Relaxed structures: P-3m1 La2O3(0001) on P-3m1 Pr2O2S(0001)

1 cell of La2O3(0001) on 1 of Pr2O2S(0001), with [1-210] along [11-20]; the film is strained by +1.9% and +1.9% in the plane and −2.4% along its normal. The learned potential PET-MAD placed the film on the substrate, for up to three pairs of terminations. DFT then relaxed up to 6 Å on each side of the interface, with the rest of the substrate held and the rest of the film rigid, and the same atoms of each slab alone.

The interface (6 La, 15 O, 6 Pr and 3 S atoms), relaxed in r2SCAN+rVV10:
30
Lattice="3.9969 0 0 -1.9985 3.4614 0 0 0 50.4" pbc="T T F"
O -0.005 2.304 6.776
Pr 1.993 1.151 7.362
S 3.992 0.001 9.344
Pr -0.006 2.305 11.312
O 1.998 1.154 11.964
O 0 2.308 13.738
Pr 1.998 1.154 14.361
S 0 0 16.283
Pr 0 2.308 18.206
O 1.998 1.154 18.829
O 0 2.308 20.602
Pr 1.999 1.154 21.23
S 0 0 23.156
Pr 0 2.308 25.082
O 1.998 1.154 25.706
O 0 2.308 27.489
La 1.998 1.154 28.118
O 0 0.001 29.573
La 0 2.308 31.027
O 1.998 1.155 31.656
O 0 2.308 33.439
La 1.998 1.155 34.067
O 0 0 35.518
La 0 2.308 36.968
O 1.998 1.154 37.596
O 0 2.311 39.359
La 2 1.151 40.004
O -0.004 0.007 41.45
La 0.007 2.301 42.95
O 2.003 1.151 43.532

The slab of P-3m1 Pr2O2S(0001) alone (6 O, 6 Pr and 3 S atoms), relaxed in r2SCAN+rVV10:
15
Lattice="3.9969 0 0 -1.9985 3.4614 0 0 0 33.6" pbc="T T F"
O -0.005 2.304 7.294
Pr 1.993 1.151 7.88
S 3.992 0.001 9.862
Pr -0.006 2.305 11.83
O 1.998 1.154 12.482
O 0 2.308 14.256
Pr 1.998 1.154 14.879
S 0 0 16.801
Pr 0 2.308 18.724
O 1.998 1.154 19.347
O 0 2.308 21.12
Pr 1.998 1.154 21.748
S 0 0 23.673
Pr 0 2.307 25.608
O 1.998 1.154 26.204

The strained slab of P-3m1 La2O3(0001) alone (6 La and 9 O atoms), relaxed in r2SCAN+rVV10:
15
Lattice="3.9969 0 0 -1.9985 3.4614 0 0 0 30.24" pbc="T T F"
O -0.002 2.311 7.162
La 1.997 1.157 7.725
O -0.002 0.004 9.191
La -0.003 2.311 10.629
O 1.996 1.158 11.258
O -0.003 2.312 13.043
La 1.996 1.159 13.67
O 3.994 0.004 15.121
La -0.003 2.312 16.572
O 1.996 1.158 17.2
O -0.002 2.315 18.963
La 1.997 1.155 19.607
O 3.99 0.011 21.053
La 0.004 2.305 22.554
O 2 1.155 23.136
